Relaxed surfaces of K2SiO3 (Cmce)

Miller indices refer to the conventional cell with roughly a = 5.3 Å, b = 11.4 Å, c = 12.4 Å. A slab's termination, or an adsorbate's site, needn't be the most stable one. Unless it was free, the lattice is the bulk crystal's, which may come from another functional.

A (101) slab (40 K, 60 O and 20 Si atoms), relaxed in r2SCAN:
120
Lattice="11.3521 0 0 0 13.5078 0 0 0 27.0599" pbc="T T F"
O 3.905 3.98 8.149
O 1.185 4.552 8.053
K 6.528 4.582 8.088
O 7.447 10.734 8.149
K 4.824 11.336 8.088
O 10.167 11.306 8.053
Si 2.676 4.936 8.246
Si 8.676 11.69 8.246
K 9.898 4.026 8.273
K 1.454 10.78 8.273
O 8.551 6.403 8.673
O 2.801 13.157 8.673
K 1.415 1.885 8.798
O 3.035 6.403 8.792
K 9.937 8.639 8.798
O 8.317 13.157 8.792
O 7.601 2.252 8.894
O 3.751 9.006 8.894
K 5.018 1.49 9.218
K 6.334 8.243 9.218
O 10.202 1.52 9.317
O 1.15 8.274 9.317
Si 8.65 1.195 9.465
Si 2.702 7.949 9.465
Si 8.34 6.077 10.247
Si 3.012 12.831 10.247
K 0.446 5.868 10.441
K 10.906 12.622 10.441
O 6.763 5.766 10.515
O 4.589 12.52 10.515
O 9.353 4.931 10.785
O 1.999 11.685 10.785
K 4.278 5.006 10.893
K 7.074 11.76 10.893
O 2.609 0.738 11.137
O 8.291 0.881 11.078
O 8.744 7.492 11.137
O 3.061 7.635 11.078
O 1.98 3.329 11.332
O 9.372 10.083 11.332
K 7.167 3.333 11.466
K 4.185 10.087 11.466
O 4.535 2.5 11.746
K 10.752 2.719 11.722
O 6.817 9.254 11.746
K 0.6 9.473 11.722
Si 2.962 2.188 11.89
Si 8.39 8.942 11.89
Si 8.664 0.496 12.675
Si 2.688 7.25 12.675
O 10.229 0.168 12.79
O 1.123 6.922 12.79
K 5.041 0.07 12.906
K 6.311 6.824 12.906
O 3.713 6.124 13.164
K 9.82 6.088 13.226
K 1.532 12.842 13.226
O 7.639 12.878 13.164
O 2.618 1.901 13.53
O 8.327 1.901 13.53
O 3.025 8.655 13.53
O 8.734 8.655 13.53
K 1.532 4.468 13.834
K 9.82 11.221 13.834
O 7.639 4.432 13.896
O 3.713 11.186 13.896
K 5.041 3.731 14.154
K 6.311 10.485 14.154
O 10.229 3.634 14.27
O 1.123 10.388 14.27
Si 8.664 3.306 14.385
Si 2.688 10.059 14.385
Si 2.962 1.614 15.17
Si 8.39 8.368 15.17
K 10.752 1.082 15.338
O 4.535 1.301 15.314
K 0.6 7.836 15.338
O 6.817 8.055 15.314
K 7.167 0.468 15.594
K 4.185 7.222 15.594
O 1.98 0.472 15.728
O 9.372 7.226 15.728
O 2.609 3.064 15.923
O 8.744 9.817 15.923
O 8.291 2.92 15.982
O 3.061 9.674 15.982
K 7.074 5.549 16.167
K 4.278 12.303 16.167
O 1.999 5.624 16.275
O 9.353 12.378 16.275
O 4.589 4.79 16.545
O 6.763 11.543 16.545
K 10.906 4.687 16.619
K 0.446 11.441 16.619
Si 3.012 4.478 16.813
Si 8.34 11.232 16.813
Si 8.65 2.606 17.595
Si 2.702 9.36 17.595
O 10.202 2.281 17.743
O 1.15 9.035 17.743
K 5.018 2.312 17.842
K 6.334 9.066 17.842
O 7.601 1.55 18.166
O 3.751 8.304 18.166
K 1.415 1.917 18.262
O 8.317 4.152 18.268
K 9.937 8.671 18.262
O 3.035 10.906 18.268
O 2.801 4.153 18.387
O 8.551 10.907 18.387
Si 8.676 5.619 18.814
K 1.454 6.529 18.787
Si 2.676 12.373 18.814
K 9.898 13.283 18.787
O 7.447 6.575 18.911
O 3.905 13.329 18.911
K 4.824 5.973 18.972
O 10.167 6.003 19.007
K 6.528 12.727 18.972
O 1.185 12.757 19.007

A (111) slab (24 K, 36 O and 12 Si atoms), relaxed in r2SCAN:
72
Lattice="6.2727 0 0 2.273 13.3152 0 0 0 28.3486" pbc="T T F"
K 2.6 5.055 7.878
O 5.798 8.921 7.886
K 4.842 11.45 8.134
Si 6.567 7.641 8.286
O 4.738 3.831 8.458
K 6.412 1.564 8.608
O 5.694 6.325 8.589
O 1.825 7.518 8.557
O 7.226 12.638 8.69
Si 5.61 4.778 9.368
K 7.905 10.33 9.401
O 2.649 0.401 9.586
O 0.82 4.32 9.748
K 4.03 7.997 9.999
Si 6.42 13.22 9.966
K 3.074 2.834 10.502
O 4.735 5.206 10.733
O 3.925 10.488 10.724
O 5.021 0.972 10.827
O 6.227 11.848 11.022
K 1.179 6.56 11.263
O 6.239 9.196 11.35
Si 5.337 10.532 11.496
K 3.344 13.07 11.537
K 6.255 3.003 12.214
Si 4.419 5.61 12.34
O 3.519 6.935 12.361
K 2.231 9.64 12.761
O 3.49 4.349 12.92
O 2.286 1.991 13.042
O 5.817 5.674 13.125
O 5.054 10.789 13.142
K 6.614 13.289 13.253
Si 3.234 2.974 13.867
K 5.483 8.236 13.859
O 2.799 11.952 14.001
O 4.654 2.403 14.347
K 1.97 6.119 14.489
Si 4.219 11.381 14.482
K 0.839 1.066 15.096
O 2.399 3.566 15.207
O 1.636 8.681 15.223
O 5.167 12.364 15.307
O 3.963 10.006 15.428
K 5.222 4.715 15.588
O 3.934 7.421 15.988
Si 3.034 8.745 16.009
K 7.47 11.352 16.135
K 4.109 1.285 16.811
Si 2.116 3.823 16.853
O 1.214 5.159 16.999
K 6.274 7.796 17.086
O 1.226 2.507 17.326
O 0.159 0.068 17.522
O 3.528 3.868 17.624
O 2.718 9.149 17.616
K 4.379 11.521 17.847
K 3.423 6.358 18.35
Si 1.033 1.135 18.383
O 6.633 10.036 18.601
O 2.53 0.639 18.763
K 5.821 4.025 18.947
Si 1.842 9.577 18.981
O 6.5 1.717 19.658
K 7.314 12.791 19.741
O 5.628 6.837 19.792
O 1.759 8.03 19.76
O 2.715 10.524 19.891
Si 7.159 6.714 20.062
K 2.611 2.905 20.215
O 1.655 5.434 20.462
K 4.852 9.301 20.471

A (203) slab (40 K, 60 O and 20 Si atoms), relaxed in r2SCAN:
120
Lattice="11.3521 0 0 -5.6761 14.7684 0 0 0 26.8511" pbc="T T F"
O 4.482 10.627 8.172
K -0.811 10.82 8.17
K -4.479 14.766 8.218
O 7.549 0.301 8.307
Si 2.986 11.017 8.32
O 1.771 10.039 8.374
O -2.85 12.748 8.386
K 7.136 10.318 8.452
K -0.546 14.48 8.643
O 2.603 12.53 8.656
O 4.523 14.396 8.903
Si 2.956 14.183 9.019
K 0.781 4.297 9.311
O 6.849 4.391 9.298
K 4.307 8.217 9.348
Si 8.364 4.698 9.43
O 9.544 3.687 9.524
K 4.215 3.807 9.525
O -1.921 8.786 9.457
O 2.806 6.125 9.589
O 8.817 6.208 9.732
K 0.639 8.001 9.863
O 6.857 8.059 9.997
Si -2.666 12.693 9.999
Si -2.936 7.803 10.19
O 1.914 2.041 10.335
O -1.096 12.423 10.336
K 7.111 1.915 10.371
K 5.095 12.287 10.43
O -3.057 14.253 10.617
O -3.7 11.677 10.718
O 2.568 14.18 10.671
O 4.506 1.382 10.798
K 10.689 1.403 10.858
K 1.368 11.686 10.935
Si 2.954 1.054 11.072
Si 2.641 6.057 11.201
O 1.074 5.794 11.549
K 6.134 5.915 11.479
K -1.477 10.224 11.728
O 3.68 10.167 11.709
O -2.574 7.717 11.838
O 3.686 5.01 11.863
O 3.066 7.586 11.859
K -1.39 5.153 12.061
K 6.281 9.637 12.107
O 1.12 9.394 12.219
Si 2.953 14.171 12.291
Si 2.691 9.118 12.413
K -0.623 13.911 12.476
O 4.523 13.908 12.488
O 7.68 3.557 12.645
O 8.261 0.969 12.795
O 2.672 1.066 12.755
K 1.523 3.532 12.762
K -4.145 13.233 12.898
K 5.043 2.939 13.047
O 1.943 13.162 13.016
O 10.217 2.762 13.225
Si 8.641 2.494 13.37
Si 8.387 7.643 13.481
O 6.811 7.375 13.626
K 0.633 7.198 13.804
O -1.943 11.744 13.835
K 4.145 11.673 13.953
K 4.153 6.605 14.089
O 3.004 9.071 14.096
O -2.585 9.168 14.056
O -2.004 6.58 14.206
Si 2.985 1.02 14.438
K 0.623 10.994 14.375
O 6.829 10.998 14.363
O 4.556 0.743 14.632
Si -2.953 10.734 14.56
K 10.747 0.5 14.744
K 7.067 4.985 14.79
O 8.25 2.42 15.013
O 2.61 2.551 14.992
O 1.99 5.127 14.988
O -3.68 14.738 15.142
K 1.477 14.682 15.123
O 4.602 4.343 15.302
K -0.458 4.222 15.372
Si 3.035 4.08 15.65
Si 2.722 9.083 15.779
K -1.368 13.219 15.916
K 6.34 8.734 15.993
O 1.17 8.755 16.053
O 3.7 13.229 16.133
O -2.568 10.726 16.18
O 3.057 10.652 16.234
K 6.258 12.619 16.421
O 3.762 8.096 16.516
K -1.435 8.222 16.48
O 1.096 12.482 16.515
Si 8.612 2.334 16.661
O 10.171 2.078 16.854
Si 2.666 12.212 16.852
K 5.037 2.136 16.989
O 8.211 3.929 17.119
O 2.87 4.012 17.262
K 1.461 6.33 17.327
O 7.484 6.45 17.327
O 7.597 1.351 17.394
Si 8.664 5.439 17.421
K 1.369 1.92 17.503
K 4.895 5.84 17.54
O -1.173 5.746 17.553
Si -2.956 10.723 17.832
O 6.829 10.509 17.948
K 0.546 10.425 18.208
O -2.603 12.376 18.195
K 4.216 14.588 18.399
O 3.905 0.098 18.477
O -1.873 9.836 18.544
O 2.85 12.158 18.465
Si -2.986 13.889 18.532
K 4.479 10.139 18.633
K 0.811 14.085 18.681
O -4.482 14.278 18.679
